Relaxed structures from a DFT study of S substituting for Ni at the (110) twin boundary in MnP-type NiSi

They can include metastable forms and reference structures, such as a clean host or a free molecule. Learned potentials proposed many of the starting structures, and made any amorphous part.

A slab (Ni71SSi72), relaxed in r2SCAN with the first 24 atoms held:
144
Lattice="5.5689 6.1081 0 -5.5689 6.1081 0 0 0 37.12" pbc="T T F"
Si -1.821 2.359 17.306
Si -1.821 8.467 17.306
Ni 0.339 1.717 17.931
Ni -2.386 4.613 17.909
Ni 3.183 4.613 17.909
Ni 0.339 7.825 17.931
Si 1.032 3.9 18.268
Si 1.032 10.008 18.268
Si -3.737 6.305 18.835
Si 1.832 6.305 18.835
Ni -0.304 5.476 19.248
Ni -3.089 8.527 19.225
Ni 2.48 8.527 19.225
Ni -0.304 11.584 19.248
Si -0.96 3.261 19.644
Si -0.96 9.369 19.644
Si -1.754 6.962 20.218
Si 3.815 6.962 20.218
Ni -2.452 4.786 20.535
Ni 3.117 4.786 20.535
Ni 0.395 1.574 20.56
Ni 0.395 7.682 20.56
Si -4.607 5.432 21.175
Si 0.962 5.431 21.175
Si -1.678 5.715 6.491
Si 3.891 5.715 6.491
Ni 0.268 0.665 6.888
Ni -2.466 3.627 6.942
Ni 3.103 3.627 6.942
Ni 0.268 6.774 6.888
Si 0.972 2.783 7.088
Si 0.973 8.891 7.088
Si -3.854 5.218 7.542
Si 1.715 5.218 7.542
Ni -3.096 7.355 8.02
Ni 2.473 7.355 8.02
Ni -0.346 4.448 8.071
Ni -0.346 10.556 8.071
Si -0.966 6.739 8.691
Si 4.603 6.739 8.691
Si -1.859 2.968 8.978
Si -1.859 9.076 8.978
Ni 0.361 2.3 9.463
Ni -2.451 5.243 9.476
Ni 3.118 5.244 9.475
Ni 0.361 8.408 9.463
Si 0.936 4.535 9.973
Si 0.935 10.643 9.973
Si -3.68 6.993 10.335
Si 1.889 6.992 10.335
Ni 2.45 3.129 10.918
Ni -0.331 6.24 10.872
Ni 5.237 6.241 10.873
Ni 2.451 9.237 10.918
Si -0.926 2.394 11.378
Si -0.925 8.502 11.379
Si -1.857 4.843 11.763
Si 3.712 4.843 11.763
Ni 0.348 4.103 12.251
Ni -2.437 7.094 12.316
Ni 3.132 7.094 12.316
Ni 0.348 10.212 12.25
Si -4.626 6.369 12.77
Si 0.942 6.369 12.77
Si 1.857 2.697 13.176
Si 1.857 8.805 13.176
Ni -0.328 1.974 13.664
Ni -3.115 4.958 13.698
Ni 2.454 4.958 13.698
Ni -0.328 8.082 13.664
Si -0.923 4.232 14.151
Si -0.923 10.34 14.151
Si -1.834 6.657 14.596
Si 3.734 6.657 14.596
Ni -5.215 5.936 15.037
Ni 0.354 5.936 15.036
Ni -2.43 2.81 15.074
Ni -2.43 8.919 15.074
Si 0.942 2.056 15.607
Si 0.942 8.164 15.608
Si -3.677 4.532 15.966
Si 1.892 4.532 15.966
Ni -0.319 3.791 16.38
Ni -0.319 9.898 16.379
Ni -3.122 6.759 16.513
Ni 2.448 6.759 16.513
Si -0.886 6.076 16.999
Si 4.683 6.076 17
Si 1.897 3.037 21.468
Si 1.9 9.141 21.469
Ni -0.342 3.726 21.961
Ni -0.341 9.831 21.957
Ni -3.107 6.865 22.105
Ni 2.462 6.861 22.115
Si -0.896 1.499 22.508
Si -0.894 7.602 22.504
Si -1.844 5.13 22.863
Si 3.732 5.13 22.86
Ni -2.435 2.903 23.442
Ni -5.217 5.889 23.404
Ni 0.351 5.882 23.41
Ni -2.434 9.012 23.432
Si 0.955 3.631 23.866
Si 0.959 9.74 23.858
Si -3.725 7.321 24.334
Si 1.849 7.316 24.346
Ni -0.331 8.044 24.75
Ni -0.339 1.943 24.762
Ni -3.112 5.067 24.796
Ni 2.46 5.067 24.789
Si -0.931 5.802 25.321
Si 4.652 5.807 25.323
Si -1.864 3.348 25.704
Si -1.847 9.452 25.683
Ni 0.344 4.087 26.126
Ni 0.384 10.199 26.102
Ni -2.442 7.195 26.214
Ni 3.134 7.199 26.24
Si 0.913 1.841 26.722
Si 0.896 7.924 26.719
Si -3.703 5.482 27.116
Si 1.847 5.479 27.078
Ni 2.445 3.238 27.586
Ni -0.346 6.193 27.636
Ni 5.289 6.225 27.625
Ni 2.436 9.332 27.607
Si -0.912 10.134 27.945
Si -0.973 3.964 28.03
Si -1.887 7.566 28.475
Si 3.79 7.614 28.538
Ni 3.179 5.406 28.902
Ni 0.235 8.429 28.935
Ni 0.336 2.331 28.976
Ni -2.535 5.343 29.056
Si 1.055 6.25 29.484
Si -4.526 6.347 29.6
Si 1.783 3.906 29.875
Ni -0.284 4.643 30.047
Si 1.653 9.868 29.985
Ni 2.36 7.812 30.172
Ni -3.057 7.974 30.249
Si -1.343 9.65 30.244
Si -1.578 3.05 30.626
S 0.288 11.026 31.301
